Relaxed point defects in B4C (Cm)

Each is one defect in a periodic cell, named by the atoms that it adds and removes. Nearby atoms may have rearranged, and its site needn't be the most stable one. Unless it was free, the lattice is the bulk crystal's, which may come from another functional.

One interstitial Mn atom (B96C24Mn, charge +2, atomic moments summing to 4.4 μB), loosely relaxed in r2SCAN:
121
Lattice="-4.8624 0 8.8414 -8.7529 -5.5945 -0.0006 8.7529 -5.5945 0.0006" pbc="T T T"
B -4.375 -2.797 -0.001
B 0.864 -9.726 0.518
B 0.866 -7.056 0.517
B 5.247 -6.955 0.528
B -3.45 -6.942 0.507
B -3.503 -4.232 0.527
B 0.814 -4.231 0.483
B 5.305 -4.247 0.507
B 0.819 -1.363 0.484
B -1.973 -9.284 1.344
B -1.973 -7.501 1.342
B -6.343 -6.349 1.333
B 2.409 -4.841 1.329
B -2.002 -3.698 1.347
B -2.002 -1.897 1.346
B -0.573 -10.256 1.431
B 3.814 -7.494 1.436
B -4.833 -7.402 1.43
B 2.374 -6.562 1.358
B -0.573 -6.525 1.433
B -0.605 -4.717 1.427
B -6.378 -4.628 1.356
B 3.921 -3.784 1.432
B -4.939 -3.692 1.438
Mn 2.139 -2.797 1.357
B -0.604 -0.875 1.429
B -3.385 -9.827 2.285
B 0.928 -9.738 2.279
B -3.386 -6.955 2.286
B 0.93 -7.043 2.277
B 5.32 -6.967 2.28
B -7.872 -6.94 2.302
B -3.431 -4.22 2.278
B 0.877 -4.246 2.302
B -2.526 -8.39 2.798
B 1.807 -5.639 2.807
B -6.946 -5.546 2.809
B -2.56 -2.796 2.796
B -4.31 -8.391 2.921
B -8.755 -5.556 2.919
B -0.002 -5.631 2.918
B -4.352 -2.797 2.911
C 1.063 -8.39 3.113
C -3.296 -5.591 3.108
C 5.457 -5.597 3.109
C 1.053 -2.796 3.115
B -0.27 -8.391 3.614
B -4.639 -5.575 3.588
B 4.112 -5.612 3.588
B -0.301 -2.796 3.576
C -1.612 -8.39 4.1
C -5.987 -5.586 4.077
C 2.765 -5.6 4.077
C -1.625 -2.795 4.096
B -6.807 -8.392 4.434
C -5.07 -8.39 4.389
C -9.462 -5.583 4.405
B -2.433 -5.594 4.429
C -0.71 -5.602 4.404
B -6.809 -2.797 4.424
C -5.079 -2.795 4.396
B -2.433 -0.001 4.429
B 2.812 -6.956 4.947
B -5.938 -6.949 4.937
B -5.938 -4.23 4.946
B -1.562 -4.161 4.95
B 2.817 -4.239 4.937
B -1.56 -1.433 4.95
B -1.568 -9.75 4.957
B -1.566 -7.033 4.956
B -4.427 -9.294 5.758
B -7.384 -7.48 5.849
B -4.427 -7.491 5.755
B -8.803 -6.491 5.765
B -0.054 -6.498 5.772
B -8.807 -4.692 5.77
B -0.051 -4.699 5.763
B -4.434 -3.699 5.762
B -4.434 -1.897 5.761
B -3.008 -10.278 5.857
B 1.368 -7.482 5.856
B -3.007 -6.503 5.858
B -3.009 -4.683 5.859
B -7.384 -3.705 5.857
B 1.369 -3.707 5.852
B -3.009 -0.909 5.861
B -1.488 -9.761 6.7
B -5.865 -6.971 6.68
B -1.487 -7.021 6.699
B 2.883 -6.963 6.693
B -5.869 -4.224 6.691
B -1.488 -4.177 6.697
B 2.889 -4.217 6.68
B -1.487 -1.416 6.697
B -4.988 -8.391 7.197
B -9.368 -5.59 7.219
B -0.615 -5.597 7.218
B -5.013 -2.796 7.198
B -6.772 -8.391 7.314
B -11.164 -5.581 7.325
B -2.411 -5.608 7.325
B -6.795 -2.798 7.329
C -1.353 -8.391 7.524
C -5.735 -5.604 7.504
C 3.018 -5.584 7.505
C -1.316 -2.797 7.518
B -2.705 -2.797 7.821
B -2.702 -8.391 7.975
B -7.081 -5.578 7.966
B 1.671 -5.609 7.966
C -4.043 -8.391 8.486
C -8.409 -5.583 8.499
C 0.344 -5.602 8.498
C -4.026 -2.795 8.468
B -4.893 -11.147 8.827
B -9.188 -8.392 8.823
C -7.473 -8.39 8.809
B -4.893 -5.637 8.826
C -3.146 -5.639 8.804
C -11.898 -5.547 8.805
C -7.509 -2.795 8.819

One interstitial Mn atom (B96C24Mn, charge +4, atomic moments summing to 2.8 μB), loosely relaxed in r2SCAN:
121
Lattice="-4.8624 0 8.8414 -8.7529 -5.5945 -0.0006 8.7529 -5.5945 0.0006" pbc="T T T"
B 0.864 -9.748 0.509
B -3.514 -6.961 0.51
B 0.869 -7.038 0.506
B 5.197 -6.92 0.514
B -3.553 -4.266 0.512
B 0.9 -4.166 0.49
B 5.241 -4.227 0.509
B 0.9 -1.433 0.494
B -2.007 -9.291 1.328
B -2.005 -7.497 1.324
B -6.351 -6.488 1.322
B 2.364 -6.495 1.324
B -6.389 -4.699 1.323
B 2.402 -4.705 1.319
B -2.095 -3.71 1.316
B -2.097 -1.885 1.316
B -0.581 -10.266 1.426
B -4.947 -7.487 1.423
B 3.782 -7.486 1.442
B -0.581 -6.519 1.421
B -0.545 -4.744 1.414
B -4.971 -3.699 1.443
B 3.805 -3.702 1.425
B -0.545 -0.85 1.425
B 0.939 -9.748 2.267
B -7.744 -6.993 2.289
B -3.435 -6.972 2.256
B 0.937 -7.037 2.263
B 5.274 -6.95 2.29
B -3.477 -4.238 2.287
B 1.001 -4.201 2.284
B 5.319 -4.218 2.257
Mn -0.565 -2.797 2.321
B -2.552 -8.392 2.777
B -6.923 -5.569 2.801
B 1.827 -5.621 2.798
B -4.34 -8.392 2.891
B -8.727 -5.56 2.92
B 0.024 -5.634 2.914
B -4.406 -2.797 2.925
B -2.626 -2.796 2.865
C 1.066 -8.392 3.087
C -3.311 -5.605 3.085
C 5.441 -5.585 3.09
C 1.119 -2.803 3.159
B -0.276 -8.392 3.578
B -4.651 -5.605 3.571
B 4.1 -5.581 3.572
C -1.617 -8.391 4.072
C -5.988 -5.586 4.083
C 2.761 -5.598 4.08
C -1.535 -2.797 4.11
B -6.712 -8.391 4.409
C -5.029 -8.387 4.393
B 1.927 -8.392 4.415
C -9.47 -5.565 4.38
B -2.453 -5.612 4.401
C -0.718 -5.622 4.375
B 6.3 -5.58 4.405
C -5.1 -2.795 4.404
B 0.094 -2.82 4.529
B -1.576 -9.742 4.935
B -1.571 -7.041 4.932
B 2.803 -6.957 4.945
B -5.921 -6.93 4.936
B 2.831 -4.257 4.935
B -5.948 -4.229 4.945
B -1.585 -4.188 4.927
B -1.577 -1.406 4.93
B -8.847 -6.488 5.715
B -0.051 -6.504 5.747
B -8.806 -4.683 5.75
B -0.099 -4.698 5.704
B -3.015 -10.284 5.846
B -4.434 -9.3 5.756
B -7.394 -7.492 5.812
B -4.433 -7.486 5.758
B 1.361 -7.481 5.842
B -3.012 -6.5 5.847
B -3.028 -4.683 5.84
B -7.392 -3.702 5.845
B -4.444 -3.698 5.766
B 1.361 -3.686 5.811
B -4.444 -1.897 5.764
B -3.024 -0.912 5.844
B -1.491 -9.766 6.685
B -5.872 -6.956 6.694
B -1.483 -7.014 6.681
B 2.872 -6.969 6.69
B -5.88 -4.215 6.69
B -1.51 -4.17 6.685
B 2.88 -4.232 6.693
B -1.508 -1.421 6.686
B -5.023 -8.392 7.208
B -9.37 -5.602 7.202
B -0.614 -5.582 7.197
B -5.003 -2.795 7.212
B -6.815 -8.391 7.319
B -11.165 -5.598 7.311
B -2.413 -5.591 7.307
B -6.804 -2.795 7.314
C -1.376 -8.387 7.507
C -5.75 -5.59 7.51
C 3.005 -5.596 7.511
C -1.356 -2.797 7.492
B -2.728 -8.393 7.971
B -7.095 -5.589 7.98
B 1.66 -5.598 7.984
B -2.703 -2.796 7.959
C -4.068 -8.394 8.485
C -8.433 -5.603 8.49
C 0.32 -5.582 8.49
C -4.038 -2.797 8.495
C -7.526 -8.39 8.798
B -0.516 -8.391 8.822
C -11.882 -5.587 8.799
B -4.858 -5.605 8.81
C -3.126 -5.602 8.796
B 3.893 -5.588 8.813
C -7.562 -2.797 8.787
B -0.502 -2.797 8.826

One interstitial Mn atom (B252C63Mn, atomic moments summing to 2.6 μB), relaxed in r2SCAN:
316
Lattice="1.4592 0 13.2627 -10.6981 -8.3917 -4.4216 10.6981 -8.3917 4.4216" pbc="T T T"
B -8.292 -9.179 -3.101
B -8.327 -7.448 -3.07
B -5.329 -9.759 -2.139
B -5.377 -7.015 -2.148
B -4.455 -11.189 -1.624
B -8.9 -8.345 -1.622
B -4.502 -5.593 -1.631
B -6.24 -11.189 -1.501
B -6.297 -5.59 -1.518
C -5.238 -8.388 -1.316
B -6.587 -8.383 -0.851
B -2.225 -5.594 -0.851
B -2.193 -11.189 -0.838
C -3.528 -11.189 -0.327
C -7.93 -8.384 -0.347
C -3.559 -5.594 -0.336
B -0.03 -16.755 -0.001
C -2.645 -13.983 -0.023
B -4.374 -8.39 0.006
C -2.644 -8.396 -0.023
B -0.031 -5.622 -0.001
C -2.649 -2.798 -0.027
B 0.861 -15.325 0.513
B 0.87 -12.62 0.523
B -3.501 -12.549 0.53
B -3.503 -9.829 0.531
B 0.872 -9.758 0.522
B -7.876 -9.747 0.522
B 0.859 -7.053 0.513
B -7.879 -7.025 0.524
B -3.504 -6.956 0.525
B -3.512 -4.232 0.526
B 0.806 -4.183 0.492
B 0.806 -1.411 0.492
B -2.002 -14.876 1.344
B -1.997 -13.083 1.348
B 2.381 -12.089 1.344
B -6.369 -10.287 1.345
B 2.381 -10.29 1.343
B -1.997 -9.296 1.349
B -2.001 -7.503 1.344
B -6.37 -6.495 1.343
B 2.406 -4.808 1.319
B -2.003 -3.703 1.344
B -2.002 -1.893 1.344
B -0.585 -15.842 1.432
B -0.573 -12.096 1.432
B -0.573 -10.281 1.432
B -4.947 -9.301 1.436
B -4.948 -7.483 1.435
B -0.586 -6.536 1.431
B 2.37 -6.539 1.353
B -0.603 -4.723 1.438
Mn 2.13 -2.797 1.393
B -0.603 -0.871 1.438
B 0.924 -15.329 2.278
B -3.433 -12.562 2.278
B 0.942 -12.605 2.273
B 5.323 -12.561 2.273
B -7.805 -9.764 2.273
B -3.434 -9.815 2.279
B 0.944 -9.772 2.272
B 5.322 -9.817 2.274
B -7.807 -7.017 2.272
B -3.432 -6.97 2.273
B 0.923 -7.049 2.279
B 5.323 -6.971 2.273
B -3.438 -4.22 2.276
B 0.89 -4.228 2.306
B 5.369 -4.227 2.284
B 0.889 -1.367 2.307
B -2.56 -13.985 2.794
B 1.82 -11.189 2.79
B -2.56 -8.394 2.793
B 6.196 -8.394 2.791
B 1.798 -5.642 2.8
B -2.565 -2.797 2.79
B 0.021 -11.188 2.9
B -4.355 -8.391 2.907
B 4.401 -8.395 2.904
B -0.002 -5.629 2.913
C 1.069 -13.967 3.107
C -3.306 -11.189 3.104
C 5.45 -11.189 3.1
C -7.678 -8.391 3.098
C 1.07 -8.411 3.107
C -3.305 -5.596 3.1
C 5.46 -5.598 3.106
C 1.052 -2.798 3.143
B -0.275 -13.978 3.576
B -4.647 -11.189 3.586
B 4.107 -11.189 3.575
B -9.019 -8.392 3.581
B -0.275 -8.4 3.576
B 8.473 -8.392 3.57
B -4.647 -5.597 3.576
B 4.111 -5.603 3.571
B -0.295 -2.799 3.587
C -1.613 -13.986 4.083
C -5.987 -11.189 4.082
C 2.768 -11.189 4.081
C -1.613 -8.392 4.083
C 7.139 -8.392 4.086
C -5.985 -5.593 4.08
C 2.769 -5.602 4.074
C -1.628 -2.797 4.09
B 1.945 -13.98 4.422
C 3.678 -13.983 4.395
B -2.431 -11.188 4.422
C -0.695 -11.19 4.393
B 6.315 -11.188 4.423
B -6.807 -8.394 4.422
C -5.075 -8.393 4.396
B 1.945 -8.397 4.422
C 3.678 -8.396 4.396
B -2.439 -5.596 4.424
C -0.708 -5.605 4.401
B 6.324 -5.595 4.428
B 1.95 -2.796 4.444
C 3.692 -2.797 4.399
B -1.559 -12.624 4.944
B 2.82 -12.548 4.946
B -1.556 -9.754 4.943
B 2.818 -9.83 4.946
B 7.188 -9.754 4.946
B -5.931 -6.956 4.94
B -1.565 -7.034 4.948
B 2.821 -6.961 4.944
B 7.192 -7.031 4.948
B -1.566 -4.161 4.949
B 2.82 -4.239 4.944
B -5.937 -9.83 4.953
B -0.05 -15.881 5.765
B 4.327 -13.086 5.764
B -0.045 -12.09 5.759
B -0.043 -10.289 5.759
B -4.43 -9.293 5.769
B 4.327 -9.293 5.764
B -7.376 -7.481 5.847
B -4.426 -7.492 5.763
B 4.329 -7.492 5.764
B -0.051 -6.498 5.765
B -0.051 -4.696 5.764
B 4.329 -3.7 5.767
B -0.052 -0.899 5.765
B 1.374 -14.892 5.852
B 1.377 -13.075 5.854
B -3.001 -12.098 5.854
B 5.745 -12.097 5.856
B -3 -10.279 5.855
B 5.745 -10.28 5.856
B -7.381 -9.302 5.857
B 1.376 -9.302 5.853
B 1.375 -7.484 5.852
B -3.007 -6.506 5.856
B 5.75 -6.502 5.857
B -3.006 -4.689 5.858
B 5.752 -4.685 5.858
B 1.374 -3.708 5.857
B 1.375 -1.885 5.857
B -1.479 -12.611 6.69
B 2.894 -12.563 6.694
B -5.866 -9.825 6.704
B -1.477 -9.767 6.688
B 2.892 -9.814 6.695
B 7.261 -9.766 6.696
B -5.861 -6.968 6.688
B -1.486 -7.019 6.695
B 2.892 -6.969 6.693
B 7.265 -7.015 6.696
B -1.487 -4.174 6.694
B 2.892 -4.222 6.695
B 3.767 -13.986 7.211
B -0.6 -11.189 7.204
B -4.991 -8.392 7.209
B 3.767 -8.392 7.21
B -0.61 -5.597 7.211
B 3.766 -2.797 7.214
B 1.971 -13.986 7.323
B -2.387 -11.188 7.32
B 6.34 -11.188 7.326
B -6.792 -8.382 7.316
B 1.971 -8.391 7.323
B 10.696 -8.357 7.334
B -2.409 -5.597 7.326
B 6.344 -5.594 7.328
B 1.969 -2.796 7.327
C -1.347 -13.983 7.517
C -5.725 -11.189 7.511
C 3.025 -11.189 7.519
C -1.347 -8.395 7.517
C 7.394 -8.39 7.522
C -5.734 -5.594 7.519
C 3.021 -5.595 7.52
C -1.358 -2.797 7.514
B 1.683 -11.189 7.995
B -2.693 -8.381 7.981
B 6.051 -8.389 7.998
B 1.68 -5.594 8.002
C 0.344 -11.189 8.498
C -4.027 -8.383 8.494
C 4.713 -8.394 8.502
C 0.338 -5.595 8.5
B -0.481 -13.985 8.839
C 1.25 -13.987 8.814
B -4.812 -11.189 8.804
C -3.079 -11.19 8.816
B 3.891 -11.188 8.842
C 5.622 -11.19 8.818
B -0.481 -8.392 8.839
C 1.25 -8.392 8.814
B 8.259 -8.389 8.845
C 9.99 -8.383 8.823
C -7.531 -8.345 8.798
B -4.864 -5.591 8.84
C -3.131 -5.594 8.818
B 3.891 -5.591 8.844
C 5.623 -5.595 8.818
B -0.491 -2.797 8.838
C 1.244 -2.798 8.816
B -3.946 -12.629 9.349
B -3.945 -9.75 9.348
B 0.388 -15.422 9.363
B 0.394 -12.55 9.36
B 4.762 -12.625 9.366
B 0.393 -9.828 9.361
B 4.764 -9.753 9.365
B 9.131 -9.825 9.371
B -3.99 -7.029 9.365
B 0.389 -6.956 9.363
B 4.765 -7.03 9.363
B 9.134 -6.952 9.369
B -3.989 -4.156 9.365
B 0.383 -4.233 9.364
B 4.763 -4.156 9.374
B 0.385 -1.362 9.363
B 1.899 -14.887 10.182
B 1.901 -13.087 10.18
B -2.446 -12.089 10.184
B 6.272 -12.09 10.186
B -2.446 -10.29 10.184
B 6.273 -10.288 10.186
B 1.9 -9.292 10.181
B 1.9 -7.491 10.182
B -2.48 -6.495 10.185
B 6.271 -6.495 10.185
B -2.482 -4.693 10.183
B 6.269 -4.695 10.19
B 1.895 -3.698 10.187
B 1.896 -1.898 10.186
B -1.056 -14.892 10.271
B -1.042 -13.077 10.273
B 3.32 -12.097 10.274
B 3.321 -10.28 10.274
B -5.331 -10.215 10.282
B -1.043 -9.3 10.272
B 7.692 -9.296 10.279
B -1.055 -7.485 10.272
B 7.692 -7.479 10.278
B -5.434 -6.489 10.275
B 3.321 -6.504 10.269
B 3.318 -4.683 10.279
B -1.064 -3.706 10.268
B -1.063 -1.888 10.268
B 0.458 -15.405 11.111
B 0.468 -12.563 11.109
B 4.835 -12.611 11.115
B 0.467 -9.815 11.11
B 4.837 -9.766 11.114
B 9.21 -9.812 11.117
B 0.46 -6.972 11.11
B 4.836 -7.018 11.111
B 9.213 -6.967 11.115
B 0.45 -4.22 11.109
B 4.834 -4.16 11.125
B 0.451 -1.374 11.108
B 1.337 -13.983 11.627
B 5.712 -11.189 11.632
B 1.337 -8.395 11.627
B 10.088 -8.39 11.633
B 5.707 -5.595 11.631
B 1.321 -2.797 11.62
B -0.459 -13.983 11.744
B 3.914 -11.188 11.745
B -0.459 -8.394 11.744
B 8.289 -8.388 11.748
B 3.907 -5.603 11.738
B -0.471 -2.796 11.736
C 0.601 -11.189 11.932
C 4.964 -8.392 11.941
C 0.575 -5.6 11.934
B 3.62 -13.983 12.41
B 7.999 -11.189 12.416
B 3.619 -8.395 12.41
B 8.005 -5.605 12.403
B 3.706 -2.798 12.688
C 2.281 -13.971 12.917
C 6.661 -11.189 12.922
C 2.281 -8.407 12.918
C 11.036 -8.391 12.922
C 6.671 -5.603 12.916
C 2.237 -2.797 12.895
C 3.192 -11.19 13.239
C 7.567 -8.394 13.239
C 3.167 -5.642 13.219
B 1.459 -11.189 13.261
B 5.834 -8.395 13.261
B 6.707 -9.83 13.787
B 6.709 -6.958 13.786
B 8.216 -9.294 14.605
B 8.219 -7.492 14.606
B 5.266 -13.071 14.695
B 5.265 -9.307 14.695
B 5.265 -7.497 14.697
B 5.367 -3.772 14.702
C 11.273 -8.386 16.355
